Relaxed surfaces of N8Zr8O (R3m)

Miller indices refer to the conventional cell with roughly a = 3.3 Å, c = 66.3 Å. A slab's termination, or an adsorbate's site, needn't be the most stable one. Unless it was free, the lattice is the bulk crystal's, which may come from another functional.

A (0001) slab (8 N, 1 O and 8 Zr atoms), relaxed in r2SCAN with the first 9 atoms held:
17
Lattice="3.2795 0 0 -1.6398 2.8402 0 0 0 35.3465" pbc="T T F"
N 1.64 0.947 12.33
Zr 0 1.893 13.737
N 1.64 0.947 15.148
Zr 0 0 16.447
N 0 1.893 17.712
Zr 1.64 0.947 19.031
N 0 0 20.399
Zr 0 1.893 21.706
N 1.64 0.947 22.929
N 0 0 7.474
Zr 1.64 0.947 8.2
N 0 1.893 9.882
Zr 0 0 11.076
Zr 0 0 24.344
N 1.64 0.947 25.789
Zr 0 1.893 27.034
O 0 0 27.981

A (10-11) slab (32 N, 4 O and 32 Zr atoms), relaxed in r2SCAN with the first 41 atoms held:
68
Lattice="3.2795 0 0 -1.6398 22.1061 0 0 0 30.6263" pbc="T T F"
N 1.64 12.984 11.944
Zr 1.64 9.035 12.113
Zr 1.64 3.716 12.341
N 1.64 0.097 12.496
Zr 0 19.703 12.603
Zr 0 14.33 12.834
N 0 10.339 13.005
Zr 0 6.369 13.175
N 0 2.48 13.342
N 1.64 18.429 13.606
N 1.64 15.593 13.727
Zr 1.64 11.698 13.894
N 1.64 7.818 14.061
N 1.64 5.003 14.181
Zr 1.64 0.935 14.356
O 0 20.546 14.463
Zr 0 17.022 14.614
N 0 13.105 14.781
Zr 0 9.157 14.951
Zr 0 3.837 15.179
N 0 0.218 15.334
Zr 1.64 19.825 15.441
Zr 1.64 14.451 15.671
N 1.64 10.461 15.842
Zr 1.64 6.49 16.013
N 1.64 2.602 16.179
N 0 18.551 16.443
N 0 15.715 16.565
Zr 0 11.82 16.732
N 0 7.94 16.898
N 0 5.124 17.019
Zr 0 1.057 17.193
O 1.64 20.668 17.3
Zr 1.64 17.143 17.451
N 1.64 13.227 17.619
Zr 1.64 9.279 17.788
Zr 1.64 3.959 18.016
N 1.64 0.34 18.171
Zr 0 19.946 18.279
Zr 0 14.573 18.509
N 0 10.583 18.68
Zr 0 6.202 7.85
N 1.64 7.629 8.479
N 1.64 4.8 8.568
Zr 0 8.9 9.432
Zr 0 3.65 9.623
N 1.64 10.298 10.163
Zr 1.64 6.282 10.413
N 1.64 2.325 10.527
N 0 7.714 11.244
Zr 0 11.544 11.185
N 0 4.904 11.349
O 1.64 20.024 11.451
Zr 0 1.035 11.607
N 0 2.8 18.942
N 1.64 18.724 19.292
Zr 1.64 12.017 19.424
N 1.64 15.866 19.398
O 0 20.849 20.129
Zr 1.64 0.984 20.154
Zr 0 17.357 20.218
N 0 13.326 20.432
Zr 1.64 14.764 21.213
N 0 0.367 21.27
Zr 1.64 20.288 21.256
N 0 18.929 22.116
N 0 16.033 22.177
Zr 1.64 17.445 22.781

A (10-14) slab (32 N, 4 O and 32 Zr atoms), relaxed in r2SCAN with the first 36 atoms held:
68
Lattice="3.2795 0 0 0 22.4082 0 0 0 29.0744" pbc="T T F"
Zr 1.64 8.314 11.708
Zr 0 13.657 11.752
N 1.64 17.821 11.999
Zr 0 0.083 12.158
N 0 9.72 12.427
N 1.64 15.023 12.478
Zr 1.64 3.066 12.607
O 0 20.029 12.58
Zr 0 5.803 13.099
Zr 1.64 11.18 13.137
Zr 0 16.552 13.177
N 1.64 21.903 13.22
Zr 1.64 19.438 13.642
N 0 1.967 13.756
N 1.64 7.353 13.793
N 0 12.689 13.839
N 1.64 4.575 14.27
Zr 0 8.794 14.507
Zr 1.64 14.137 14.551
N 0 18.301 14.798
Zr 1.64 0.563 14.958
N 1.64 10.2 15.226
N 0 15.503 15.278
Zr 0 3.545 15.407
O 1.64 20.509 15.38
Zr 1.64 6.283 15.898
Zr 0 11.66 15.936
Zr 1.64 17.032 15.976
N 0 22.383 16.019
Zr 0 19.918 16.442
N 1.64 2.447 16.556
N 0 7.833 16.593
N 1.64 13.169 16.638
N 0 5.055 17.069
Zr 1.64 9.273 17.306
Zr 0 14.617 17.351
Zr 0 5.046 7.799
N 1.64 6.531 8.266
N 1.64 3.748 8.699
Zr 0 7.863 9.058
Zr 1.64 22.139 9.436
N 1.64 9.339 9.631
O 1.64 19.132 9.559
Zr 0 2.637 9.742
N 0 21.332 10.306
Zr 1.64 5.372 10.359
Zr 0 10.724 10.48
Zr 0 19.028 10.735
N 1.64 1.384 10.899
N 0 6.907 11.002
N 1.64 12.27 11.002
N 0 4.091 11.449
N 1.64 18.73 17.568
N 0 10.638 18.093
N 1.64 15.973 18.076
Zr 0 0.86 18.159
Zr 1.64 3.735 18.187
O 0 20.887 18.204
Zr 1.64 12.169 18.583
Zr 0 17.533 18.707
N 0 2.813 18.99
N 1.64 0.159 19.244
N 0 13.578 19.41
Zr 1.64 20.545 19.399
Zr 1.64 15.082 20.009
N 0 19.252 20.444
N 0 16.437 20.836
Zr 1.64 17.909 21.257

A (01-12) slab (32 N, 4 O and 32 Zr atoms), relaxed in r2SCAN with the first 45 atoms held:
68
Lattice="3.2795 0 0 0 22.1669 0 0 0 30.8755" pbc="T T F"
N 0 12.342 11.722
N 1.64 1.746 11.763
Zr 1.64 5.623 12.096
N 1.64 9.583 12.435
O 0 19.762 12.358
Zr 0 0.084 12.571
Zr 1.64 13.563 12.776
N 0 4.14 12.919
N 0 6.948 13.16
Zr 1.64 18.921 13.236
N 1.64 21.414 13.45
Zr 0 10.817 13.491
Zr 1.64 2.856 13.759
N 0 14.701 13.824
N 0 17.529 14.067
Zr 1.64 8.161 14.214
N 0 1.503 14.593
N 1.64 12.099 14.551
Zr 0 5.381 14.926
Zr 1.64 16.005 14.886
O 1.64 19.519 15.188
N 0 9.341 15.265
Zr 1.64 22.008 15.401
Zr 0 13.32 15.606
N 1.64 3.897 15.749
N 1.64 6.705 15.989
Zr 0 18.679 16.066
Zr 1.64 10.574 16.321
N 0 21.171 16.279
Zr 0 2.614 16.589
N 1.64 14.458 16.654
N 1.64 17.287 16.896
Zr 0 7.919 17.044
N 1.64 1.26 17.423
N 0 11.857 17.381
Zr 0 15.762 17.716
Zr 1.64 5.138 17.755
O 0 19.277 18.017
N 1.64 9.098 18.095
Zr 0 21.765 18.231
Zr 1.64 13.077 18.436
N 0 3.655 18.578
Zr 1.64 18.436 18.895
N 1.64 20.929 19.109
Zr 0 10.332 19.151
N 0 7.378 7.99
Zr 1.64 8.466 8.69
Zr 0 5.867 9.441
N 0 9.878 9.689
N 1.64 4.355 10.051
N 1.64 7.161 10.39
Zr 1.64 11.019 10.812
Zr 0 3.15 11.023
Zr 0 8.395 11.46
Zr 1.64 2.201 19.345
N 0 14.239 19.484
N 0 17.093 19.745
N 0 1.014 20.154
N 1.64 11.551 20.229
Zr 1.64 15.608 20.486
O 1.64 19.08 20.845
Zr 0 12.897 21.144
Zr 1.64 21.266 21.169
Zr 0 18.357 21.889
N 0 20.527 22.199
N 1.64 14.042 22.257
N 1.64 16.915 22.568
Zr 0 15.357 23.043

A (10-17) slab (32 N, 4 O and 32 Zr atoms), relaxed in r2SCAN with the first 34 atoms held:
68
Lattice="3.2795 0 0 -1.6398 23.0587 0 0 0 28.7711" pbc="T T F"
Zr 0 14.453 11.713
N 0 7.58 11.798
Zr 1.64 17.373 11.825
Zr 1.64 9.116 12.326
Zr 1.64 21.04 12.702
Zr 1.64 0.997 12.785
N 0 10.698 12.84
Zr 0 3.773 12.941
N 0 16.385 13.11
N 1.64 5.396 13.442
Zr 1.64 12.222 13.371
O 1.64 18.648 13.42
N 0 20.586 13.826
N 0 13.666 13.926
Zr 0 6.913 13.975
N 0 0.046 14.059
N 1.64 2.697 14.252
Zr 1.64 15.269 14.433
N 1.64 8.396 14.519
Zr 0 18.19 14.545
Zr 0 9.932 15.046
Zr 0 21.856 15.422
Zr 0 1.813 15.506
N 1.64 11.515 15.56
Zr 1.64 4.59 15.661
N 1.64 17.201 15.83
Zr 0 13.038 16.091
O 0 19.464 16.14
N 0 6.213 16.162
N 1.64 21.402 16.547
N 1.64 14.482 16.646
Zr 1.64 7.729 16.696
N 1.64 0.862 16.779
N 0 3.513 16.972
Zr 0 2.398 7.792
N 1.64 3.927 8.084
Zr 0 5.34 8.72
N 1.64 1.214 8.836
N 1.64 6.878 9.102
Zr 0 8.347 9.754
Zr 0 0.243 10.01
Zr 0 20.415 10.034
N 1.64 9.926 10.124
Zr 1.64 3.022 10.291
O 0 16.409 10.698
N 0 4.641 10.751
Zr 0 11.372 10.789
N 1.64 19.46 10.88
N 1.64 12.927 11.166
Zr 1.64 6.143 11.327
N 0 22.161 11.317
N 0 1.897 11.526
Zr 0 16.091 17.091
N 0 9.189 17.304
Zr 1.64 19.21 17.255
Zr 1.64 10.768 17.611
Zr 1.64 2.299 18.256
N 0 12.284 18.259
N 0 17.952 18.511
Zr 1.64 13.901 18.7
Zr 1.64 22.473 18.783
O 1.64 20.197 18.915
N 0 1.504 19.19
N 0 15.273 19.375
Zr 1.64 16.949 19.701
N 0 21.879 19.878
Zr 0 19.751 20.225
N 1.64 18.547 20.941

A (01-18) slab (32 N, 4 O and 32 Zr atoms), relaxed in r2SCAN with the first 28 atoms held:
68
Lattice="3.2795 0 0 0 23.3484 0 0 0 28.2706" pbc="T T F"
N 0 0.245 11.959
O 1.64 16.459 12.515
Zr 1.64 22.145 12.463
N 1.64 11.193 12.711
N 1.64 5.643 12.809
N 0 8.493 12.786
N 0 2.911 12.873
N 0 20.63 12.944
Zr 0 15.43 13.163
Zr 1.64 18.821 13.325
N 1.64 13.878 13.632
N 0 17.797 13.975
Zr 0 6.584 14.133
Zr 1.64 9.421 14.105
Zr 0 12.201 14.057
Zr 0 0.963 14.207
Zr 1.64 3.833 14.19
N 1.64 22.672 14.646
Zr 0 21.223 15.15
O 0 15.537 15.201
N 0 10.272 15.397
N 0 4.722 15.496
N 1.64 7.571 15.472
N 1.64 1.99 15.56
N 1.64 19.708 15.631
Zr 1.64 14.509 15.85
Zr 0 17.9 16.012
N 0 12.957 16.318
N 0 4.501 7.925
Zr 1.64 5.383 8.838
Zr 0 2.713 9.031
N 1.64 1.151 9.256
O 0 16.887 9.351
Zr 0 23.076 9.879
N 1.64 3.782 10.241
N 0 6.472 10.207
N 1.64 21.53 10.235
N 1.64 9.371 10.416
Zr 1.64 16.583 10.414
Zr 0 20.021 10.802
N 0 14.639 11.11
N 1.64 18.677 11.099
Zr 1.64 7.571 11.285
Zr 0 10.306 11.318
Zr 1.64 13.239 11.52
Zr 1.64 1.891 11.576
Zr 0 4.695 11.567
Zr 1.64 11.351 16.681
N 1.64 16.854 16.707
Zr 1.64 5.731 16.768
Zr 0 8.499 16.79
Zr 1.64 23.32 16.76
Zr 0 2.958 16.861
N 0 21.759 17.327
Zr 1.64 20.158 17.724
O 1.64 14.63 17.905
N 0 6.68 18.144
N 1.64 9.453 18.078
N 1.64 3.872 18.181
N 0 18.815 18.221
Zr 0 13.691 18.743
Zr 1.64 16.686 18.765
N 1.64 12.14 19.106
Zr 0 4.893 19.258
Zr 0 10.506 19.255
Zr 1.64 7.822 19.62
N 0 15.712 19.572
N 0 8.797 20.426
